Relaxed structures from a DFT study of the etch step *InF + HCl(g) → *InF-Cl + H (on 1 O) (HCl splitting its H-Cl bond) on fluorinated bixbyite In2O3(111), with 3.4 bridging F per nm²

They can include metastable forms, forms that only their symmetry keeps from distorting, and reference structures, such as a clean host or a free molecule. Many lattices were held, and may come from another functional. Learned potentials proposed many of the starting structures, and made any amorphous part.

A slab (1 Cl, 12 F, 1 H, 48 In and 66 O atoms), relaxed in r2SCAN+rVV10 with the first 43 atoms held:
128
Lattice="14.3236 0 0 -7.1618 12.4046 0 0 0 25" pbc="T T F"
F 4.151 0.143 6.001
F 12.12 3.526 6
F 5.206 8.733 6
F -0.077 6.39 6.285
F 1.662 9.144 6.285
F -1.592 9.274 6.285
O 3.451 6.006 6.653
O -3.689 6.41 6.653
O 0.23 12.391 6.653
O 8.844 3.03 6.839
O 5.36 3.228 6.839
O 7.274 6.145 6.839
O 10.521 0.148 6.889
O 2.026 3.216 6.889
O 8.93 9.039 6.889
In -1.907 5.341 7.19
In 3.485 8.084 7.189
In -1.586 11.382 7.19
In 3.672 1.929 7.34
In 7.034 1.99 7.258
In 10.812 2.217 7.339
In 9.079 5.097 7.258
In 5.366 5.315 7.258
In 6.993 8.256 7.339
In -0.003 8.269 7.433
In 1.715 5.209 7.535
In -3.512 8.311 7.536
In 1.789 11.287 7.535
In 0.351 2.24 7.654
In -5.401 10.977 7.654
In 5.042 11.591 7.654
O 1.878 0.639 7.798
O 12.827 1.309 7.797
O 6.772 10.455 7.797
O -0.246 4.362 8.107
O 3.502 10.012 8.106
O -3.265 10.432 8.107
O 5.278 0.785 8.201
O 11.001 4.179 8.202
O 5.2 7.438 8.201
O -1.668 7.31 8.318
O 1.661 7.307 8.317
O -0.001 10.191 8.318
O 7.319 2.263 9.335
O 5.487 4.966 9.347
O 8.747 5.245 9.369
O 10.538 1.848 9.54
O 3.489 2.373 9.529
O 7.473 8.204 9.587
O 1.949 4.88 9.707
O -3.913 8.266 9.735
O 1.955 11.625 9.71
O 0.288 2.015 9.829
O -5.572 11.155 9.817
O 5.254 11.647 9.837
In 2.065 0.882 10.145
In 12.529 1.349 10.148
In 5.426 1.314 10.21
In 10.497 4.065 10.227
In 5.593 7.075 10.215
In 6.887 10.188 10.161
In 0.008 4.133 10.304
In 3.562 10.329 10.316
In -3.567 10.354 10.28
In 7.188 4.153 10.392
In 8.747 1.179 10.454
In 3.841 4.236 10.478
In 1.796 6.927 10.474
In -2.047 7.393 10.499
In 0.233 10.462 10.502
In 8.932 6.994 10.612
O -0.283 6.241 10.793
O 1.878 9.027 10.809
O -1.634 9.515 10.843
O 3.906 0.012 10.909
O -1.93 3.391 10.929
O 5.179 9.044 10.94
O 6.859 0.034 11.12
O 3.786 6.431 11.133
O 10.841 5.933 11.234
O 5.623 3.067 11.404
O 8.894 3.327 11.427
O 7.037 6.07 11.452
O 12.632 0.94 12.297
O 1.647 0.982 12.29
O 7.157 10.479 12.308
O -4.006 10.291 12.361
O 9.095 0.76 12.457
O 0.286 3.887 12.473
O 3.345 4.085 12.486
O 3.614 10.654 12.522
O 9.098 7.388 12.744
O 1.521 6.97 12.819
O -1.789 7.591 12.858
O 0.313 10.166 12.875
In -0.268 5.971 12.992
In 2.082 9.099 13.011
In -1.701 3.011 13.099
In 5.351 9.421 13.114
In -1.953 9.647 13.105
In -3.692 12.37 13.078
In 14.316 0.003 13.157
In 3.489 6.061 13.339
In 0.105 12.317 13.327
In 8.89 2.731 13.448
In 1.896 2.921 13.445
In 10.834 0.146 13.467
In 5.227 3.159 13.488
In -3.476 6.393 13.466
In 7.182 6.352 13.539
In 8.777 9.359 13.485
O -1.918 4.977 13.762
O 3.786 8.145 13.78
O -1.856 11.608 13.766
O 6.973 1.99 13.897
O 5.419 5.246 13.939
O 3.643 1.848 14.037
O 10.862 2.219 14.017
O 8.566 4.766 14.037
O 6.931 8.374 14.061
F 0.013 1.889 14.327
F -5.574 11.456 14.342
F 5.489 11.5 14.342
F -3.638 9.039 14.519
F 2.077 4.783 14.62
F 1.945 11.884 14.658
H 8.965 4.994 14.909
Cl 10.202 6.366 15.826

A slab (1 Cl, 12 F, 1 H, 48 In and 66 O atoms), relaxed in r2SCAN+rVV10 with the first 43 atoms held:
128
Lattice="14.3236 0 0 -7.1618 12.4046 0 0 0 25" pbc="T T F"
F 4.151 0.143 6.001
F 12.12 3.526 6
F 5.206 8.733 6
F -0.077 6.39 6.285
F 1.662 9.144 6.285
F -1.592 9.274 6.285
O 3.451 6.006 6.653
O -3.689 6.41 6.653
O 0.23 12.391 6.653
O 8.844 3.03 6.839
O 5.36 3.228 6.839
O 7.274 6.145 6.839
O 10.521 0.148 6.889
O 2.026 3.216 6.889
O 8.93 9.039 6.889
In -1.907 5.341 7.19
In 3.485 8.084 7.189
In -1.586 11.382 7.19
In 3.672 1.929 7.34
In 7.034 1.99 7.258
In 10.812 2.217 7.339
In 9.079 5.097 7.258
In 5.366 5.315 7.258
In 6.993 8.256 7.339
In -0.003 8.269 7.433
In 1.715 5.209 7.535
In -3.512 8.311 7.536
In 1.789 11.287 7.535
In 0.351 2.24 7.654
In -5.401 10.977 7.654
In 5.042 11.591 7.654
O 1.878 0.639 7.798
O 12.827 1.309 7.797
O 6.772 10.455 7.797
O -0.246 4.362 8.107
O 3.502 10.012 8.106
O -3.265 10.432 8.107
O 5.278 0.785 8.201
O 11.001 4.179 8.202
O 5.2 7.438 8.201
O -1.668 7.31 8.318
O 1.661 7.307 8.317
O -0.001 10.191 8.318
O 7.316 2.269 9.339
O 5.496 4.973 9.358
O 8.726 5.238 9.368
O 10.541 1.839 9.536
O 3.492 2.371 9.527
O 7.465 8.205 9.584
O 1.943 4.877 9.709
O -3.921 8.273 9.738
O 1.949 11.625 9.709
O 0.289 2.021 9.833
O -5.561 11.157 9.814
O 5.246 11.651 9.83
In 2.069 0.885 10.148
In 5.43 1.313 10.209
In 12.533 1.347 10.154
In 10.484 4.033 10.203
In 5.606 7.07 10.233
In 6.885 10.199 10.153
In 0.001 4.135 10.312
In 3.557 10.326 10.309
In -3.571 10.353 10.292
In 7.182 4.163 10.43
In 8.742 1.178 10.455
In 3.84 4.236 10.476
In 1.798 6.924 10.476
In -2.036 7.409 10.472
In 0.233 10.465 10.507
In 8.908 6.995 10.599
O -0.285 6.239 10.795
O 1.873 9.025 10.809
O -1.634 9.521 10.847
O 3.911 0.008 10.915
O -1.938 3.393 10.948
O 5.176 9.05 10.92
O 6.865 0.039 11.136
O 10.852 5.918 11.131
O 3.785 6.432 11.127
O 5.616 3.057 11.408
O 8.899 3.309 11.419
O 7.053 6.077 11.526
O 12.651 0.942 12.29
O 1.669 1.006 12.294
O 7.176 10.528 12.264
O -3.977 10.287 12.399
O 9.126 0.756 12.455
O 0.264 3.902 12.501
O 3.334 4.089 12.477
O 3.609 10.652 12.515
O 9.127 7.398 12.73
O 1.517 6.962 12.822
O -1.82 7.563 12.827
O 0.31 10.156 12.881
In -0.28 5.984 12.998
In 2.08 9.089 13.012
In -1.688 3.006 13.118
In 5.346 9.445 13.082
In -1.954 9.624 13.116
In -3.671 12.379 13.086
In 0.013 0.014 13.151
In 3.509 6.06 13.334
In -3.52 6.261 13.261
In 0.124 12.324 13.336
In 8.969 2.72 13.442
In 10.859 0.128 13.474
In 1.906 2.93 13.454
In 5.243 3.163 13.491
In 8.782 9.364 13.484
In 7.225 6.381 13.689
O -1.944 4.998 13.82
O 3.788 8.143 13.762
O -1.838 11.597 13.778
O 7.035 2.035 13.896
O 9.178 4.814 13.889
O 5.44 5.23 13.904
O 3.668 1.854 14.041
O 6.925 8.462 13.975
O 10.92 2.174 14.059
F 0.03 1.892 14.336
F -5.546 11.47 14.339
F 5.503 11.507 14.337
F -3.655 8.864 14.534
F 2.094 4.777 14.63
F 1.941 11.881 14.655
H 9.076 4.987 14.857
Cl 8.057 6.337 16.025
